Relaxed structures from a DFT study of the reaction O-H* + ZnMe2 → O-ZnMe* + CH4 (first ligand exchange) on hydroxylated β-Ga2O3(010), with 5.8 terminal OH and 5.8 bridging OH per nm²

They can include metastable forms and reference structures, such as a clean host or a free molecule. Learned potentials proposed many of the starting structures, and made any amorphous part.

A slab (CGa48H34O88Zn), relaxed in r2SCAN+rVV10 with the first 64 atoms held:
172
Lattice="11.595 0 0 -2.9132 11.8541 0 0 0 27.5" pbc="T T F"
H 0.086 2.013 6
H 5.876 2.017 6.003
H 3.481 5.823 6.08
H 9.279 5.826 6.08
H 0.776 6.104 6.14
H 6.575 6.106 6.142
H 3.143 9.469 6.338
H 8.938 9.467 6.337
O 2.661 6.245 6.366
O 8.458 6.245 6.366
O -0.102 5.953 6.536
O 5.697 5.956 6.538
O 2.764 10.25 6.752
O 8.56 10.249 6.75
O -0.211 1.915 6.909
O 5.583 1.913 6.912
H -0.789 7.461 7.334
H 5.008 7.463 7.335
H 4.661 0.448 7.402
H 10.461 0.448 7.402
H -1.98 11.414 7.382
H 3.818 11.414 7.382
H 4.384 3.201 7.571
H 10.173 3.206 7.567
Ga 0.117 4.928 8.009
Ga 5.914 4.929 8.009
Ga 2.827 6.977 7.999
Ga 8.624 6.977 8
O 1.466 0.061 8.066
O 7.262 0.062 8.067
O -1.32 7.886 8.054
O 4.476 7.888 8.054
O 1.3 11.826 8.138
O 7.098 11.827 8.137
O 1.547 3.789 8.156
O 7.344 3.789 8.156
O 4.306 3.982 8.152
O 10.102 3.982 8.155
O 1.374 8.075 8.206
O 7.172 8.075 8.206
Ga 1.709 9.922 8.244
Ga 7.506 9.922 8.244
Ga 1.116 1.959 8.26
Ga 6.912 1.959 8.261
Ga 2.921 4.041 9.534
Ga 8.717 4.042 9.535
Ga 4.236 1.048 9.644
Ga 10.034 1.049 9.644
O 2.686 2.036 9.598
O 8.483 2.036 9.598
O 0.06 5.902 9.586
O 5.857 5.903 9.587
O 2.857 5.961 9.554
O 8.654 5.961 9.554
Ga -0.03 7.827 9.558
Ga 5.768 7.827 9.558
O 0.17 9.834 9.603
O 5.967 9.835 9.604
Ga -1.381 10.825 9.586
Ga 4.416 10.825 9.586
O 2.834 9.941 9.747
O 8.632 9.941 9.747
O 0.026 1.931 9.768
O 5.823 1.93 9.769
O -1.293 7.881 11.04
O 4.504 7.883 11.042
O 1.544 3.849 11.142
O 7.338 3.846 11.131
O 4.152 3.979 11.052
O 9.947 3.977 11.051
Ga -0.036 4.837 11.071
Ga 5.763 4.845 11.079
Ga 2.899 7.002 11.07
Ga 8.695 7.003 11.071
O 1.329 8.012 11.138
O 7.129 8.015 11.136
O 4.274 0.046 11.186
O 10.074 0.049 11.187
Ga 1.328 1.874 11.223
Ga 7.127 1.87 11.215
Ga 1.546 9.989 11.207
Ga 7.348 9.993 11.215
O -1.399 11.82 11.154
O 4.392 11.815 11.153
Ga 2.999 4.044 12.575
Ga 8.776 4.043 12.565
O 0.048 5.898 12.574
O 5.833 5.899 12.58
O 2.822 5.964 12.594
O 8.614 5.96 12.587
Ga -0.13 7.817 12.566
Ga 5.678 7.816 12.564
O 0.087 9.807 12.646
O 5.894 9.803 12.643
Ga 4.348 1.061 12.727
Ga 10.155 1.059 12.734
O 5.963 1.921 12.744
O 2.775 2.061 12.663
O 8.574 2.05 12.653
O 2.702 9.936 12.739
O 8.506 9.959 12.747
Ga -1.478 10.824 12.712
Ga 4.319 10.801 12.7
O 0.177 1.919 12.754
O 4.283 3.988 14.033
O 10.082 4 14.011
O -1.419 7.848 14.018
O 4.387 7.899 14.029
O 7.44 3.902 14.147
Ga 0.071 4.891 14.096
Ga 5.873 4.896 14.13
Ga 2.81 7.005 14.109
Ga 8.593 6.953 14.132
O 1.231 7.95 14.145
O 7.067 7.978 14.132
Ga 7.218 1.891 14.226
O 1.629 3.908 14.195
Ga 1.431 9.956 14.219
Ga 7.243 9.963 14.238
O 4.375 11.809 14.249
O 4.282 0.033 14.254
O 10.065 0.034 14.261
Ga 1.424 1.896 14.269
O -1.423 11.831 14.27
Ga 3.172 4.024 15.532
Ga 8.975 3.999 15.517
Ga -0.309 7.849 15.53
Ga 5.555 7.793 15.505
O 2.824 2.163 15.631
O 8.565 2.156 15.633
O 2.838 5.941 15.634
O 0.094 5.952 15.618
O 5.871 5.95 15.58
O 0.046 9.695 15.592
O 5.839 9.662 15.619
O 0.037 1.958 15.67
O 5.883 2.002 15.708
O 8.641 5.896 15.673
O 2.745 9.837 15.722
Ga 4.259 1.04 15.808
Ga 10.007 1.035 15.821
O 8.538 9.912 15.754
Ga -1.398 10.806 15.815
Ga 4.387 10.764 15.783
H -0.037 2.746 16.241
H -0.373 5.465 16.339
H 3.328 6.373 16.363
H 9.17 6.399 16.361
H 2.206 10.213 16.45
H 6.442 1.751 16.465
H 8 10.322 16.473
O 10.295 4.036 16.871
O -1.372 7.524 17.019
O 4.029 4.247 17.188
O 4.699 7.401 17.177
O 4.459 0.039 17.303
O 4.409 11.717 17.325
O 7.269 11.847 17.285
H -1.765 8.302 17.424
O -1.204 11.542 17.445
Zn 5.676 5.473 17.46
H 0.921 0.168 17.725
H 4.042 3.462 17.744
H 0.658 11.733 17.677
H 3.524 11.728 17.722
H 6.4 11.723 17.698
H 9.97 4.08 17.775
H 4.563 8.103 17.82
H 7.379 3.931 18.542
C 7.012 4.938 18.769
H 7.866 5.621 18.751
H 6.628 4.913 19.79

A slab (CGa48H34O88Zn), relaxed in r2SCAN+rVV10 with the first 64 atoms held:
172
Lattice="11.595 0 0 -2.9132 11.8541 0 0 0 27.5" pbc="T T F"
H 0.086 2.013 6
H 5.876 2.017 6.003
H 3.481 5.823 6.08
H 9.279 5.826 6.08
H 0.776 6.104 6.14
H 6.575 6.106 6.142
H 3.143 9.469 6.338
H 8.938 9.467 6.337
O 2.661 6.245 6.365
O 8.458 6.245 6.366
O -0.102 5.953 6.536
O 5.697 5.956 6.537
O 2.764 10.25 6.752
O 8.56 10.249 6.751
O -0.211 1.915 6.909
O 5.583 1.913 6.912
H -0.789 7.461 7.334
H 5.008 7.463 7.335
H 4.661 0.448 7.402
H 10.461 0.448 7.402
H -1.98 11.414 7.382
H 3.818 11.414 7.382
H 4.384 3.201 7.571
H 10.173 3.206 7.567
Ga 0.117 4.928 8.009
Ga 5.914 4.929 8.009
Ga 2.827 6.977 7.999
Ga 8.624 6.977 8
O 1.466 0.061 8.066
O 7.263 0.061 8.067
O -1.32 7.886 8.054
O 4.477 7.888 8.054
O 1.3 11.826 8.139
O 7.098 11.827 8.137
O 1.547 3.789 8.156
O 7.344 3.789 8.156
O 4.306 3.982 8.152
O 10.102 3.982 8.155
O 1.374 8.075 8.207
O 7.172 8.075 8.207
Ga 1.709 9.922 8.244
Ga 7.506 9.922 8.243
Ga 1.116 1.959 8.26
Ga 6.912 1.959 8.261
Ga 2.921 4.041 9.534
Ga 8.717 4.042 9.535
Ga 4.236 1.048 9.645
Ga 10.034 1.049 9.644
O 2.686 2.036 9.598
O 8.483 2.036 9.598
O 0.06 5.902 9.586
O 5.857 5.903 9.587
O 2.857 5.961 9.554
O 8.654 5.961 9.555
Ga -0.029 7.827 9.558
Ga 5.768 7.827 9.558
O 0.17 9.835 9.603
O 5.967 9.835 9.604
Ga -1.381 10.825 9.586
Ga 4.416 10.825 9.586
O 2.834 9.941 9.747
O 8.632 9.941 9.747
O 0.026 1.931 9.768
O 5.823 1.93 9.769
O -1.293 7.881 11.04
O 4.504 7.883 11.042
O 1.543 3.849 11.141
O 7.338 3.847 11.132
O 4.152 3.979 11.052
O 9.946 3.977 11.051
Ga -0.036 4.837 11.07
Ga 5.763 4.846 11.08
Ga 2.899 7.002 11.069
Ga 8.695 7.003 11.072
O 1.329 8.011 11.138
O 7.129 8.014 11.136
O 4.275 0.046 11.186
O 10.073 0.05 11.187
Ga 1.328 1.874 11.223
Ga 7.127 1.871 11.216
Ga 1.546 9.989 11.207
Ga 7.348 9.994 11.214
O -1.399 11.82 11.154
O 4.392 11.816 11.154
Ga 2.999 4.043 12.574
Ga 8.775 4.045 12.566
O 0.048 5.897 12.573
O 5.833 5.898 12.583
O 2.822 5.964 12.593
O 8.614 5.963 12.59
Ga -0.13 7.816 12.565
Ga 5.679 7.815 12.564
O 0.088 9.806 12.644
O 5.893 9.804 12.643
Ga 4.349 1.062 12.726
Ga 10.155 1.06 12.734
O 5.964 1.923 12.745
O 2.775 2.06 12.662
O 8.573 2.051 12.654
O 2.703 9.935 12.738
O 8.506 9.958 12.746
Ga -1.478 10.822 12.711
Ga 4.319 10.802 12.7
O 0.177 1.918 12.753
O 4.283 3.988 14.035
O 10.08 4.001 14.012
O -1.416 7.85 14.02
O 4.389 7.897 14.029
O 7.44 3.904 14.15
Ga 0.07 4.888 14.094
Ga 5.872 4.897 14.134
Ga 2.811 7.004 14.107
Ga 8.595 6.958 14.133
O 1.233 7.949 14.143
O 7.066 7.977 14.132
Ga 7.218 1.892 14.227
O 1.629 3.906 14.193
Ga 1.432 9.957 14.216
Ga 7.241 9.964 14.236
O 4.284 0.033 14.253
O 10.064 0.035 14.262
Ga 1.424 1.893 14.268
O -1.424 11.828 14.269
O 4.374 11.809 14.25
Ga 3.167 4.022 15.531
Ga 8.974 4 15.518
Ga -0.299 7.848 15.529
Ga 5.555 7.793 15.506
O 2.823 2.159 15.629
O 8.565 2.156 15.634
O 0.094 5.948 15.614
O 2.837 5.941 15.631
O 5.873 5.95 15.587
O 0.05 9.697 15.587
O 5.838 9.662 15.62
O 0.036 1.958 15.667
O 5.883 2.001 15.711
O 8.644 5.903 15.676
O 2.744 9.833 15.721
O 8.537 9.906 15.746
Ga 4.259 1.039 15.807
Ga 10.006 1.036 15.822
Ga -1.4 10.8 15.813
Ga 4.384 10.763 15.784
H -0.025 2.738 16.248
H -0.374 5.465 16.337
H 3.324 6.374 16.363
H 9.17 6.4 16.365
H 2.201 10.199 16.45
H 6.442 1.742 16.465
H 8 10.305 16.469
O 10.287 4.04 16.876
O -1.34 7.532 17.03
O 4.01 4.246 17.191
O 4.694 7.402 17.176
O 4.45 0.04 17.305
O 4.403 11.722 17.323
O 7.27 11.849 17.287
Zn 5.66 5.475 17.466
H -1.684 8.317 17.467
O -1.215 11.52 17.451
H 0.897 0.117 17.742
H 4.036 3.456 17.739
H 0.649 11.733 17.676
H 3.519 11.727 17.723
H 6.402 11.727 17.702
H 9.955 4.107 17.777
H 4.557 8.103 17.82
H 7.255 3.874 18.625
C 6.939 4.906 18.814
H 7.83 5.539 18.798
H 6.53 4.931 19.827
